Relaxed structures from a DFT study of an adlayer of atomic F on Ir(111)

They can include metastable forms and reference structures, such as a clean host or a free molecule. Learned potentials proposed many of the starting structures, and made any amorphous part.

A slab (F14Ir96), relaxed in rev-vdW-DF2 with the first 64 atoms held:
110
Lattice="10.9144 0 0 -5.4572 9.4522 0 0 0 27.5" pbc="T T F"
Ir 1.364 0.788 6
Ir 4.093 0.788 6
Ir 6.822 0.788 6
Ir 9.55 0.788 6
Ir 0 3.151 6
Ir 2.729 3.151 6
Ir 5.457 3.151 6
Ir 8.186 3.151 6
Ir -1.364 5.514 6
Ir 1.364 5.514 6
Ir 4.093 5.514 6
Ir 6.822 5.514 6
Ir -2.729 7.877 6
Ir 0 7.877 6
Ir 2.729 7.877 6
Ir 5.457 7.877 6
Ir 0 0 8.228
Ir 2.729 0 8.228
Ir 5.457 0 8.228
Ir 8.186 0 8.228
Ir -1.364 2.363 8.228
Ir 1.364 2.363 8.228
Ir 4.093 2.363 8.228
Ir 6.822 2.363 8.228
Ir -2.729 4.726 8.228
Ir 0 4.726 8.228
Ir 2.729 4.726 8.228
Ir 5.457 4.726 8.228
Ir -4.093 7.089 8.228
Ir -1.364 7.089 8.228
Ir 1.364 7.089 8.228
Ir 4.093 7.089 8.228
Ir 0 1.575 10.456
Ir 2.729 1.575 10.456
Ir 5.457 1.575 10.456
Ir 8.186 1.575 10.456
Ir -1.364 3.938 10.456
Ir 1.364 3.938 10.456
Ir 4.093 3.938 10.456
Ir 6.822 3.938 10.456
Ir -2.729 6.301 10.456
Ir 0 6.301 10.456
Ir 2.729 6.301 10.456
Ir 5.457 6.301 10.456
Ir -4.093 8.665 10.456
Ir -1.364 8.665 10.456
Ir 1.364 8.665 10.456
Ir 4.093 8.665 10.456
Ir 1.364 0.788 12.684
Ir 4.093 0.788 12.684
Ir 6.822 0.788 12.684
Ir 9.55 0.788 12.684
Ir 0 3.151 12.684
Ir 2.729 3.151 12.684
Ir 5.457 3.151 12.684
Ir 8.186 3.151 12.684
Ir -1.364 5.514 12.684
Ir 1.364 5.514 12.684
Ir 4.093 5.514 12.684
Ir 6.822 5.514 12.684
Ir -2.729 7.877 12.684
Ir 0 7.877 12.684
Ir 2.729 7.877 12.684
Ir 5.457 7.877 12.684
Ir 0.006 0.003 14.94
Ir 5.457 0.002 14.94
Ir -1.346 2.371 14.913
Ir 1.371 2.356 14.945
Ir 4.093 2.356 14.945
Ir 6.809 2.37 14.912
Ir -2.725 4.726 14.942
Ir 0.005 4.727 14.94
Ir 2.732 4.706 14.916
Ir 5.458 4.73 14.94
Ir -4.085 7.087 14.946
Ir -1.368 7.087 14.946
Ir 1.35 7.091 14.909
Ir 4.114 7.092 14.912
Ir 2.732 9.433 14.908
Ir -2.725 9.451 14.951
Ir 8.188 1.569 17.032
Ir 2.733 6.302 17.034
Ir -0.018 1.574 17.089
Ir 2.734 1.576 17.098
Ir 5.485 1.572 17.09
Ir -1.365 3.921 17.092
Ir 6.832 3.919 17.087
Ir 1.377 3.95 17.096
Ir 4.089 3.953 17.091
Ir -2.725 6.295 17.094
Ir 0.028 6.3 17.088
Ir 5.438 6.302 17.091
Ir -4.096 8.663 17.094
Ir -1.353 8.662 17.094
Ir 1.39 8.658 17.089
Ir 4.077 8.664 17.089
F -0.046 1.571 18.986
F 2.737 1.576 18.985
F 5.517 1.571 18.986
F -1.375 3.894 18.989
F 6.844 3.898 18.984
F 1.394 3.973 18.992
F 4.081 3.971 18.988
F -2.723 6.291 18.982
F 0.054 6.301 18.985
F 5.413 6.301 18.987
F -4.096 8.661 18.983
F -1.347 8.66 18.983
F 1.414 8.66 18.993
F 4.057 8.656 18.994

A slab (F14Ir96), relaxed in rev-vdW-DF2 with the first 64 atoms held:
110
Lattice="10.9144 0 0 -5.4572 9.4522 0 0 0 27.5" pbc="T T F"
Ir 1.364 0.788 6
Ir 4.093 0.788 6
Ir 6.822 0.788 6
Ir 9.55 0.788 6
Ir 0 3.151 6
Ir 2.729 3.151 6
Ir 5.457 3.151 6
Ir 8.186 3.151 6
Ir -1.364 5.514 6
Ir 1.364 5.514 6
Ir 4.093 5.514 6
Ir 6.822 5.514 6
Ir -2.729 7.877 6
Ir 0 7.877 6
Ir 2.729 7.877 6
Ir 5.457 7.877 6
Ir 0 0 8.228
Ir 2.729 0 8.228
Ir 5.457 0 8.228
Ir 8.186 0 8.228
Ir -1.364 2.363 8.228
Ir 1.364 2.363 8.228
Ir 4.093 2.363 8.228
Ir 6.822 2.363 8.228
Ir -2.729 4.726 8.228
Ir 0 4.726 8.228
Ir 2.729 4.726 8.228
Ir 5.457 4.726 8.228
Ir -4.093 7.089 8.228
Ir -1.364 7.089 8.228
Ir 1.364 7.089 8.228
Ir 4.093 7.089 8.228
Ir 0 1.575 10.456
Ir 2.729 1.575 10.456
Ir 5.457 1.575 10.456
Ir 8.186 1.575 10.456
Ir -1.364 3.938 10.456
Ir 1.364 3.938 10.456
Ir 4.093 3.938 10.456
Ir 6.822 3.938 10.456
Ir -2.729 6.301 10.456
Ir 0 6.301 10.456
Ir 2.729 6.301 10.456
Ir 5.457 6.301 10.456
Ir -4.093 8.665 10.456
Ir -1.364 8.665 10.456
Ir 1.364 8.665 10.456
Ir 4.093 8.665 10.456
Ir 1.364 0.788 12.684
Ir 4.093 0.788 12.684
Ir 6.822 0.788 12.684
Ir 9.55 0.788 12.684
Ir 0 3.151 12.684
Ir 2.729 3.151 12.684
Ir 5.457 3.151 12.684
Ir 8.186 3.151 12.684
Ir -1.364 5.514 12.684
Ir 1.364 5.514 12.684
Ir 4.093 5.514 12.684
Ir 6.822 5.514 12.684
Ir -2.729 7.877 12.684
Ir 0 7.877 12.684
Ir 2.729 7.877 12.684
Ir 5.457 7.877 12.684
Ir 0.004 0.024 14.882
Ir 4.099 2.333 14.917
Ir 6.828 2.348 14.943
Ir -1.366 2.372 14.94
Ir 1.376 2.368 14.936
Ir -2.717 4.72 14.947
Ir 0 4.726 14.948
Ir 2.718 4.728 14.912
Ir 5.48 4.716 14.906
Ir -4.087 7.079 14.924
Ir 1.367 7.09 14.948
Ir 4.1 7.072 14.921
Ir -1.362 7.085 14.954
Ir -2.728 9.433 14.955
Ir 0.008 9.437 14.956
Ir 2.735 9.437 14.956
Ir 4.098 3.922 17.033
Ir 0.011 1.599 17.072
Ir 2.737 1.571 17.101
Ir 5.452 1.58 17.098
Ir 8.2 1.556 17.095
Ir -1.363 3.943 17.096
Ir 1.402 3.942 17.088
Ir 6.814 3.919 17.091
Ir 5.455 6.242 17.068
Ir -2.741 6.312 17.099
Ir 0.008 6.301 17.1
Ir 2.759 6.292 17.091
Ir -4.132 8.675 17.073
Ir -1.379 8.659 17.108
Ir 1.395 8.654 17.106
Ir 4.145 8.669 17.071
F 5.475 8.609 18.753
F 8.224 1.534 18.99
F 2.73 1.566 19.003
F 5.439 1.601 18.995
F 0.014 1.654 18.968
F 6.81 3.903 18.987
F -1.361 3.95 18.984
F 1.438 3.953 18.986
F 5.416 6.109 18.967
F -2.773 6.334 18.994
F 0.013 6.299 18.989
F 2.79 6.298 18.992
F -1.391 8.662 19.001
F 1.415 8.656 18.999

A slab (F16Ir96), relaxed in rev-vdW-DF2 with the first 64 atoms held:
112
Lattice="10.9144 0 0 -5.4572 9.4522 0 0 0 27.5" pbc="T T F"
Ir 1.364 0.788 6
Ir 4.093 0.788 6
Ir 6.822 0.788 6
Ir 9.55 0.788 6
Ir 0 3.151 6
Ir 2.729 3.151 6
Ir 5.457 3.151 6
Ir 8.186 3.151 6
Ir -1.364 5.514 6
Ir 1.364 5.514 6
Ir 4.093 5.514 6
Ir 6.822 5.514 6
Ir -2.729 7.877 6
Ir 0 7.877 6
Ir 2.729 7.877 6
Ir 5.457 7.877 6
Ir 0 0 8.228
Ir 2.729 0 8.228
Ir 5.457 0 8.228
Ir 8.186 0 8.228
Ir -1.364 2.363 8.228
Ir 1.364 2.363 8.228
Ir 4.093 2.363 8.228
Ir 6.822 2.363 8.228
Ir -2.729 4.726 8.228
Ir 0 4.726 8.228
Ir 2.729 4.726 8.228
Ir 5.457 4.726 8.228
Ir -4.093 7.089 8.228
Ir -1.364 7.089 8.228
Ir 1.364 7.089 8.228
Ir 4.093 7.089 8.228
Ir 0 1.575 10.456
Ir 2.729 1.575 10.456
Ir 5.457 1.575 10.456
Ir 8.186 1.575 10.456
Ir -1.364 3.938 10.456
Ir 1.364 3.938 10.456
Ir 4.093 3.938 10.456
Ir 6.822 3.938 10.456
Ir -2.729 6.301 10.456
Ir 0 6.301 10.456
Ir 2.729 6.301 10.456
Ir 5.457 6.301 10.456
Ir -4.093 8.665 10.456
Ir -1.364 8.665 10.456
Ir 1.364 8.665 10.456
Ir 4.093 8.665 10.456
Ir 1.364 0.788 12.684
Ir 4.093 0.788 12.684
Ir 6.822 0.788 12.684
Ir 9.55 0.788 12.684
Ir 0 3.151 12.684
Ir 2.729 3.151 12.684
Ir 5.457 3.151 12.684
Ir 8.186 3.151 12.684
Ir -1.364 5.514 12.684
Ir 1.364 5.514 12.684
Ir 4.093 5.514 12.684
Ir 6.822 5.514 12.684
Ir -2.729 7.877 12.684
Ir 0 7.877 12.684
Ir 2.729 7.877 12.684
Ir 5.457 7.877 12.684
Ir 0.001 0 14.94
Ir 2.73 0 14.94
Ir 5.458 0 14.94
Ir 8.187 0 14.94
Ir -1.363 2.363 14.94
Ir 1.365 2.363 14.94
Ir 4.094 2.363 14.94
Ir 6.823 2.363 14.94
Ir -2.728 4.726 14.94
Ir 0.001 4.726 14.94
Ir 2.73 4.726 14.94
Ir 5.458 4.726 14.94
Ir -4.092 7.089 14.94
Ir -1.363 7.089 14.94
Ir 1.365 7.089 14.94
Ir 4.094 7.089 14.94
Ir 0 1.577 17.089
Ir 2.729 1.577 17.089
Ir 5.457 1.577 17.089
Ir 8.186 1.577 17.089
Ir -1.364 3.94 17.089
Ir 1.364 3.94 17.089
Ir 4.093 3.94 17.089
Ir 6.822 3.94 17.089
Ir -2.728 6.303 17.089
Ir 0 6.303 17.089
Ir 2.729 6.303 17.089
Ir 5.457 6.303 17.089
Ir -4.093 8.666 17.089
Ir -1.364 8.666 17.089
Ir 1.364 8.666 17.089
Ir 4.093 8.666 17.089
F 0.001 1.576 18.977
F 2.729 1.575 18.977
F 5.457 1.575 18.977
F 8.186 1.576 18.977
F -1.364 3.939 18.977
F 1.365 3.939 18.977
F 4.094 3.938 18.977
F 6.822 3.939 18.977
F -2.728 6.302 18.978
F 0 6.301 18.977
F 2.729 6.302 18.977
F 5.458 6.302 18.977
F -4.093 8.665 18.978
F -1.364 8.664 18.977
F 1.364 8.664 18.977
F 4.094 8.665 18.977

A slab (F16Ir96), relaxed in rev-vdW-DF2 with the first 64 atoms held:
112
Lattice="10.9144 0 0 -5.4572 9.4522 0 0 0 27.5" pbc="T T F"
Ir 1.364 0.788 6
Ir 4.093 0.788 6
Ir 6.822 0.788 6
Ir 9.55 0.788 6
Ir 0 3.151 6
Ir 2.729 3.151 6
Ir 5.457 3.151 6
Ir 8.186 3.151 6
Ir -1.364 5.514 6
Ir 1.364 5.514 6
Ir 4.093 5.514 6
Ir 6.822 5.514 6
Ir -2.729 7.877 6
Ir 0 7.877 6
Ir 2.729 7.877 6
Ir 5.457 7.877 6
Ir 0 0 8.228
Ir 2.729 0 8.228
Ir 5.457 0 8.228
Ir 8.186 0 8.228
Ir -1.364 2.363 8.228
Ir 1.364 2.363 8.228
Ir 4.093 2.363 8.228
Ir 6.822 2.363 8.228
Ir -2.729 4.726 8.228
Ir 0 4.726 8.228
Ir 2.729 4.726 8.228
Ir 5.457 4.726 8.228
Ir -4.093 7.089 8.228
Ir -1.364 7.089 8.228
Ir 1.364 7.089 8.228
Ir 4.093 7.089 8.228
Ir 0 1.575 10.456
Ir 2.729 1.575 10.456
Ir 5.457 1.575 10.456
Ir 8.186 1.575 10.456
Ir -1.364 3.938 10.456
Ir 1.364 3.938 10.456
Ir 4.093 3.938 10.456
Ir 6.822 3.938 10.456
Ir -2.729 6.301 10.456
Ir 0 6.301 10.456
Ir 2.729 6.301 10.456
Ir 5.457 6.301 10.456
Ir -4.093 8.665 10.456
Ir -1.364 8.665 10.456
Ir 1.364 8.665 10.456
Ir 4.093 8.665 10.456
Ir 1.364 0.788 12.684
Ir 4.093 0.788 12.684
Ir 6.822 0.788 12.684
Ir 9.55 0.788 12.684
Ir 0 3.151 12.684
Ir 2.729 3.151 12.684
Ir 5.457 3.151 12.684
Ir 8.186 3.151 12.684
Ir -1.364 5.514 12.684
Ir 1.364 5.514 12.684
Ir 4.093 5.514 12.684
Ir 6.822 5.514 12.684
Ir -2.729 7.877 12.684
Ir 0 7.877 12.684
Ir 2.729 7.877 12.684
Ir 5.457 7.877 12.684
Ir -1.359 2.36 14.941
Ir 1.37 2.36 14.941
Ir 4.098 2.36 14.941
Ir 6.827 2.36 14.941
Ir -2.724 4.723 14.941
Ir 0.005 4.723 14.941
Ir 2.733 4.723 14.941
Ir 5.462 4.723 14.941
Ir -4.088 7.086 14.941
Ir -1.36 7.086 14.941
Ir 1.369 7.086 14.941
Ir 4.097 7.086 14.941
Ir -5.453 9.449 14.941
Ir -2.724 9.449 14.941
Ir 0.005 9.449 14.941
Ir 2.733 9.449 14.941
Ir 0.008 1.571 17.09
Ir 2.736 1.571 17.09
Ir 5.465 1.571 17.09
Ir 8.193 1.571 17.09
Ir -1.358 3.934 17.091
Ir 1.371 3.934 17.091
Ir 4.099 3.934 17.091
Ir 6.828 3.934 17.091
Ir -2.723 6.297 17.091
Ir 0.006 6.297 17.091
Ir 2.735 6.297 17.091
Ir 5.463 6.297 17.091
Ir -4.087 8.66 17.091
Ir -1.358 8.66 17.091
Ir 1.371 8.66 17.091
Ir 4.099 8.66 17.091
F 0.012 1.569 18.979
F 2.74 1.569 18.979
F 5.469 1.569 18.979
F 8.198 1.569 18.979
F -1.355 3.932 18.979
F 1.374 3.933 18.979
F 4.102 3.932 18.979
F 6.831 3.932 18.979
F -2.72 6.296 18.979
F 0.009 6.296 18.979
F 2.737 6.296 18.979
F 5.466 6.296 18.979
F -4.084 8.658 18.979
F -1.355 8.659 18.979
F 1.374 8.659 18.979
F 4.102 8.659 18.979

A slab (F18Ir96), relaxed in rev-vdW-DF2 with the first 64 atoms held:
114
Lattice="10.9144 0 0 -5.4572 9.4522 0 0 0 27.5" pbc="T T F"
Ir 1.364 0.788 6
Ir 4.093 0.788 6
Ir 6.822 0.788 6
Ir 9.55 0.788 6
Ir 0 3.151 6
Ir 2.729 3.151 6
Ir 5.457 3.151 6
Ir 8.186 3.151 6
Ir -1.364 5.514 6
Ir 1.364 5.514 6
Ir 4.093 5.514 6
Ir 6.822 5.514 6
Ir -2.729 7.877 6
Ir 0 7.877 6
Ir 2.729 7.877 6
Ir 5.457 7.877 6
Ir 0 0 8.228
Ir 2.729 0 8.228
Ir 5.457 0 8.228
Ir 8.186 0 8.228
Ir -1.364 2.363 8.228
Ir 1.364 2.363 8.228
Ir 4.093 2.363 8.228
Ir 6.822 2.363 8.228
Ir -2.729 4.726 8.228
Ir 0 4.726 8.228
Ir 2.729 4.726 8.228
Ir 5.457 4.726 8.228
Ir -4.093 7.089 8.228
Ir -1.364 7.089 8.228
Ir 1.364 7.089 8.228
Ir 4.093 7.089 8.228
Ir 0 1.575 10.456
Ir 2.729 1.575 10.456
Ir 5.457 1.575 10.456
Ir 8.186 1.575 10.456
Ir -1.364 3.938 10.456
Ir 1.364 3.938 10.456
Ir 4.093 3.938 10.456
Ir 6.822 3.938 10.456
Ir -2.729 6.301 10.456
Ir 0 6.301 10.456
Ir 2.729 6.301 10.456
Ir 5.457 6.301 10.456
Ir -4.093 8.665 10.456
Ir -1.364 8.665 10.456
Ir 1.364 8.665 10.456
Ir 4.093 8.665 10.456
Ir 1.364 0.788 12.684
Ir 4.093 0.788 12.684
Ir 6.822 0.788 12.684
Ir 9.55 0.788 12.684
Ir 0 3.151 12.684
Ir 2.729 3.151 12.684
Ir 5.457 3.151 12.684
Ir 8.186 3.151 12.684
Ir -1.364 5.514 12.684
Ir 1.364 5.514 12.684
Ir 4.093 5.514 12.684
Ir 6.822 5.514 12.684
Ir -2.729 7.877 12.684
Ir 0 7.877 12.684
Ir 2.729 7.877 12.684
Ir 5.457 7.877 12.684
Ir 8.182 -0.001 14.929
Ir 6.829 2.349 14.947
Ir -2.716 4.719 14.925
Ir 2.737 4.716 14.939
Ir 5.456 4.722 14.907
Ir -4.09 7.092 14.907
Ir -1.349 7.09 14.947
Ir 1.363 7.092 14.929
Ir 4.095 7.088 14.9
Ir -5.444 9.45 14.939
Ir 2.751 0.011 14.976
Ir 5.444 0.007 14.971
Ir 4.094 2.338 14.976
Ir -1.341 2.37 14.957
Ir 1.363 2.364 14.99
Ir 0.005 4.703 14.957
Ir -0.029 1.408 17.136
Ir 8.238 1.562 17.075
Ir 4.147 3.939 17.073
Ir -1.484 4.007 17.141
Ir 1.494 4.048 17.136
Ir 6.797 3.981 17.054
Ir -2.777 6.301 17.054
Ir 0.038 6.263 17.075
Ir 2.763 6.338 17.055
Ir 5.444 6.309 17.056
Ir -4.067 8.617 17.073
Ir 4.079 8.617 17.055
Ir 1.367 8.663 17.087
Ir 2.618 1.639 17.172
Ir 5.593 1.627 17.156
Ir -1.341 8.521 17.156
F 0.03 3.134 18.377
F 4.05 0.813 18.451
F 6.724 4.08 18.937
F -2.9 6.315 18.937
F 5.426 6.319 18.947
F 2.802 6.439 18.94
F 4.011 8.533 18.94
F -0.099 0.975 18.987
F 8.358 1.566 18.962
F 5.984 1.811 19.01
F 2.168 1.899 19.016
F 4.218 3.896 18.963
F -1.826 4.205 19.003
F 1.836 4.324 18.987
F 0.094 6.157 18.962
F -1.305 8.091 19.01
F -3.994 8.577 18.963
F 1.358 8.668 18.978

A slab (F18Ir96), relaxed in rev-vdW-DF2 with the first 64 atoms held:
114
Lattice="10.9144 0 0 -5.4572 9.4522 0 0 0 27.5" pbc="T T F"
Ir 1.364 0.788 6
Ir 4.093 0.788 6
Ir 6.822 0.788 6
Ir 9.55 0.788 6
Ir 0 3.151 6
Ir 2.729 3.151 6
Ir 5.457 3.151 6
Ir 8.186 3.151 6
Ir -1.364 5.514 6
Ir 1.364 5.514 6
Ir 4.093 5.514 6
Ir 6.822 5.514 6
Ir -2.729 7.877 6
Ir 0 7.877 6
Ir 2.729 7.877 6
Ir 5.457 7.877 6
Ir 0 0 8.228
Ir 2.729 0 8.228
Ir 5.457 0 8.228
Ir 8.186 0 8.228
Ir -1.364 2.363 8.228
Ir 1.364 2.363 8.228
Ir 4.093 2.363 8.228
Ir 6.822 2.363 8.228
Ir -2.729 4.726 8.228
Ir 0 4.726 8.228
Ir 2.729 4.726 8.228
Ir 5.457 4.726 8.228
Ir -4.093 7.089 8.228
Ir -1.364 7.089 8.228
Ir 1.364 7.089 8.228
Ir 4.093 7.089 8.228
Ir 0 1.575 10.456
Ir 2.729 1.575 10.456
Ir 5.457 1.575 10.456
Ir 8.186 1.575 10.456
Ir -1.364 3.938 10.456
Ir 1.364 3.938 10.456
Ir 4.093 3.938 10.456
Ir 6.822 3.938 10.456
Ir -2.729 6.301 10.456
Ir 0 6.301 10.456
Ir 2.729 6.301 10.456
Ir 5.457 6.301 10.456
Ir -4.093 8.665 10.456
Ir -1.364 8.665 10.456
Ir 1.364 8.665 10.456
Ir 4.093 8.665 10.456
Ir 1.364 0.788 12.684
Ir 4.093 0.788 12.684
Ir 6.822 0.788 12.684
Ir 9.55 0.788 12.684
Ir 0 3.151 12.684
Ir 2.729 3.151 12.684
Ir 5.457 3.151 12.684
Ir 8.186 3.151 12.684
Ir -1.364 5.514 12.684
Ir 1.364 5.514 12.684
Ir 4.093 5.514 12.684
Ir 6.822 5.514 12.684
Ir -2.729 7.877 12.684
Ir 0 7.877 12.684
Ir 2.729 7.877 12.684
Ir 5.457 7.877 12.684
Ir 5.464 0.004 14.919
Ir 8.194 0.006 14.902
Ir -1.344 2.379 14.941
Ir 1.375 2.381 14.948
Ir 4.1 2.376 14.92
Ir 6.833 2.378 14.925
Ir 5.473 4.715 14.934
Ir -4.081 7.075 14.932
Ir 4.096 7.082 14.908
Ir -5.453 9.445 14.893
Ir -2.719 9.449 14.906
Ir -2.686 4.737 14.996
Ir 2.715 4.724 14.964
Ir -1.349 7.075 14.989
Ir 1.365 7.083 14.959
Ir 0.015 4.75 15.074
Ir 0.009 1.486 17.048
Ir 2.779 1.546 17.045
Ir -4.111 8.687 17.044
Ir 4.101 8.662 17.049
Ir 8.169 1.547 17.057
Ir 5.474 1.59 17.068
Ir 4.109 3.929 17.091
Ir 6.832 3.934 17.095
Ir 2.791 6.338 17.073
Ir 5.423 6.291 17.064
Ir -1.385 8.709 17.055
Ir 1.409 8.725 17.058
Ir -1.35 3.742 17.182
Ir 1.411 3.761 17.232
Ir -2.872 6.392 17.17
Ir 0.047 6.528 17.28
F -1.459 5.409 18.411
F 0.9 5.193 18.58
F 0.002 1.329 18.929
F 2.892 1.423 18.925
F 8.117 1.483 18.943
F 4.112 8.66 18.939
F -4.154 8.771 18.93
F -1.494 8.815 18.936
F 1.51 8.827 18.941
F 5.484 1.587 18.959
F -1.291 3.294 19.034
F 4.119 3.931 18.984
F 6.86 3.95 18.988
F 5.356 6.28 18.952
F 2.893 6.414 18.959
F -3.207 6.641 19.028
F 1.536 3.204 19.058
F -0.016 7.11 19.102

A slab (F18Ir96), relaxed in rev-vdW-DF2 with the first 64 atoms held:
114
Lattice="10.9144 0 0 -5.4572 9.4522 0 0 0 27.5" pbc="T T F"
Ir 1.364 0.788 6
Ir 4.093 0.788 6
Ir 6.822 0.788 6
Ir 9.55 0.788 6
Ir 0 3.151 6
Ir 2.729 3.151 6
Ir 5.457 3.151 6
Ir 8.186 3.151 6
Ir -1.364 5.514 6
Ir 1.364 5.514 6
Ir 4.093 5.514 6
Ir 6.822 5.514 6
Ir -2.729 7.877 6
Ir 0 7.877 6
Ir 2.729 7.877 6
Ir 5.457 7.877 6
Ir 0 0 8.228
Ir 2.729 0 8.228
Ir 5.457 0 8.228
Ir 8.186 0 8.228
Ir -1.364 2.363 8.228
Ir 1.364 2.363 8.228
Ir 4.093 2.363 8.228
Ir 6.822 2.363 8.228
Ir -2.729 4.726 8.228
Ir 0 4.726 8.228
Ir 2.729 4.726 8.228
Ir 5.457 4.726 8.228
Ir -4.093 7.089 8.228
Ir -1.364 7.089 8.228
Ir 1.364 7.089 8.228
Ir 4.093 7.089 8.228
Ir 0 1.575 10.456
Ir 2.729 1.575 10.456
Ir 5.457 1.575 10.456
Ir 8.186 1.575 10.456
Ir -1.364 3.938 10.456
Ir 1.364 3.938 10.456
Ir 4.093 3.938 10.456
Ir 6.822 3.938 10.456
Ir -2.729 6.301 10.456
Ir 0 6.301 10.456
Ir 2.729 6.301 10.456
Ir 5.457 6.301 10.456
Ir -4.093 8.665 10.456
Ir -1.364 8.665 10.456
Ir 1.364 8.665 10.456
Ir 4.093 8.665 10.456
Ir 1.364 0.788 12.684
Ir 4.093 0.788 12.684
Ir 6.822 0.788 12.684
Ir 9.55 0.788 12.684
Ir 0 3.151 12.684
Ir 2.729 3.151 12.684
Ir 5.457 3.151 12.684
Ir 8.186 3.151 12.684
Ir -1.364 5.514 12.684
Ir 1.364 5.514 12.684
Ir 4.093 5.514 12.684
Ir 6.822 5.514 12.684
Ir -2.729 7.877 12.684
Ir 0 7.877 12.684
Ir 2.729 7.877 12.684
Ir 5.457 7.877 12.684
Ir 2.743 0.008 14.932
Ir 5.465 0.006 14.934
Ir 6.806 2.355 14.924
Ir 9.553 2.352 14.92
Ir 5.441 4.721 14.943
Ir 8.183 4.718 14.9
Ir -4.083 7.085 14.893
Ir -1.353 7.084 14.907
Ir 4.081 7.077 14.948
Ir -5.451 9.449 14.906
Ir 2.721 9.444 14.92
Ir 1.375 2.374 14.99
Ir 4.069 2.383 14.994
Ir 0.009 4.716 14.96
Ir 1.38 7.069 14.965
Ir 2.708 4.716 15.073
Ir -2.723 6.296 17.047
Ir -4.094 8.626 17.041
Ir 4.102 8.704 17.045
Ir -0.021 1.522 17.058
Ir 5.466 1.57 17.097
Ir 8.171 1.57 17.067
Ir -1.431 3.932 17.059
Ir 6.868 3.92 17.056
Ir -0.056 6.32 17.076
Ir 5.542 6.336 17.053
Ir -1.326 8.622 17.063
Ir 1.374 8.671 17.09
Ir 2.733 1.398 17.166
Ir 4.266 4.031 17.183
Ir 2.863 6.411 17.227
Ir 1.151 3.86 17.282
F 2.873 3.105 18.411
F 1.896 5.248 18.588
F -0.053 1.37 18.937
F 6.95 3.904 18.943
F -1.57 3.961 18.942
F -2.723 6.303 18.938
F 5.682 6.405 18.933
F -4.143 8.542 18.926
F 4.157 8.863 18.924
F 2.69 0.975 19.023
F 5.442 1.579 18.991
F 8.175 1.573 18.958
F 4.63 4.296 19.035
F -0.165 6.364 18.963
F -1.282 8.566 18.951
F 1.372 8.67 18.982
F 0.677 3.509 19.103
F 3.29 6.8 19.052

A slab (F18Ir96), relaxed in rev-vdW-DF2 with the first 64 atoms held:
114
Lattice="10.9144 0 0 -5.4572 9.4522 0 0 0 27.5" pbc="T T F"
Ir 1.364 0.788 6
Ir 4.093 0.788 6
Ir 6.822 0.788 6
Ir 9.55 0.788 6
Ir 0 3.151 6
Ir 2.729 3.151 6
Ir 5.457 3.151 6
Ir 8.186 3.151 6
Ir -1.364 5.514 6
Ir 1.364 5.514 6
Ir 4.093 5.514 6
Ir 6.822 5.514 6
Ir -2.729 7.877 6
Ir 0 7.877 6
Ir 2.729 7.877 6
Ir 5.457 7.877 6
Ir 0 0 8.228
Ir 2.729 0 8.228
Ir 5.457 0 8.228
Ir 8.186 0 8.228
Ir -1.364 2.363 8.228
Ir 1.364 2.363 8.228
Ir 4.093 2.363 8.228
Ir 6.822 2.363 8.228
Ir -2.729 4.726 8.228
Ir 0 4.726 8.228
Ir 2.729 4.726 8.228
Ir 5.457 4.726 8.228
Ir -4.093 7.089 8.228
Ir -1.364 7.089 8.228
Ir 1.364 7.089 8.228
Ir 4.093 7.089 8.228
Ir 0 1.575 10.456
Ir 2.729 1.575 10.456
Ir 5.457 1.575 10.456
Ir 8.186 1.575 10.456
Ir -1.364 3.938 10.456
Ir 1.364 3.938 10.456
Ir 4.093 3.938 10.456
Ir 6.822 3.938 10.456
Ir -2.729 6.301 10.456
Ir 0 6.301 10.456
Ir 2.729 6.301 10.456
Ir 5.457 6.301 10.456
Ir -4.093 8.665 10.456
Ir -1.364 8.665 10.456
Ir 1.364 8.665 10.456
Ir 4.093 8.665 10.456
Ir 1.364 0.788 12.684
Ir 4.093 0.788 12.684
Ir 6.822 0.788 12.684
Ir 9.55 0.788 12.684
Ir 0 3.151 12.684
Ir 2.729 3.151 12.684
Ir 5.457 3.151 12.684
Ir 8.186 3.151 12.684
Ir -1.364 5.514 12.684
Ir 1.364 5.514 12.684
Ir 4.093 5.514 12.684
Ir 6.822 5.514 12.684
Ir -2.729 7.877 12.684
Ir 0 7.877 12.684
Ir 2.729 7.877 12.684
Ir 5.457 7.877 12.684
Ir -1.362 2.37 14.9
Ir 1.372 2.366 14.92
Ir 4.095 2.36 14.907
Ir 6.827 2.357 14.893
Ir -2.736 4.743 14.943
Ir -0.004 4.744 14.924
Ir 2.729 4.737 14.92
Ir 5.459 4.743 14.949
Ir 1.359 7.08 14.934
Ir -0.002 9.436 14.932
Ir 2.735 9.446 14.907
Ir -1.397 7.101 14.994
Ir 4.115 7.086 14.965
Ir -5.448 9.45 14.959
Ir -2.737 9.437 14.99
Ir -4.098 7.112 15.073
Ir 5.487 1.596 17.041
Ir 8.19 1.573 17.047
Ir 4.06 3.91 17.046
Ir -0.031 1.636 17.058
Ir 2.761 1.619 17.058
Ir 6.831 3.849 17.053
Ir -1.329 3.908 17.056
Ir 1.358 3.954 17.067
Ir 0.006 6.297 17.097
Ir 2.725 6.289 17.09
Ir 1.417 8.652 17.063
Ir 4.045 8.704 17.076
Ir -2.725 6.107 17.182
Ir 5.426 6.131 17.226
Ir -1.211 8.749 17.165
Ir -4.137 8.89 17.285
F -2.624 7.779 18.41
F 5.947 7.548 18.59
F 8.183 1.57 18.937
F -0.129 1.744 18.942
F 2.875 1.721 18.937
F 5.533 1.68 18.926
F 6.841 3.693 18.933
F -1.275 3.846 18.943
F 3.947 3.783 18.924
F 1.356 3.95 18.958
F -2.772 5.661 19.035
F -0.013 6.313 18.99
F 2.724 6.293 18.981
F 1.488 8.643 18.95
F 3.952 8.778 18.962
F -0.865 8.995 19.022
F 1.383 0.023 19.106
F 5.301 5.565 19.051
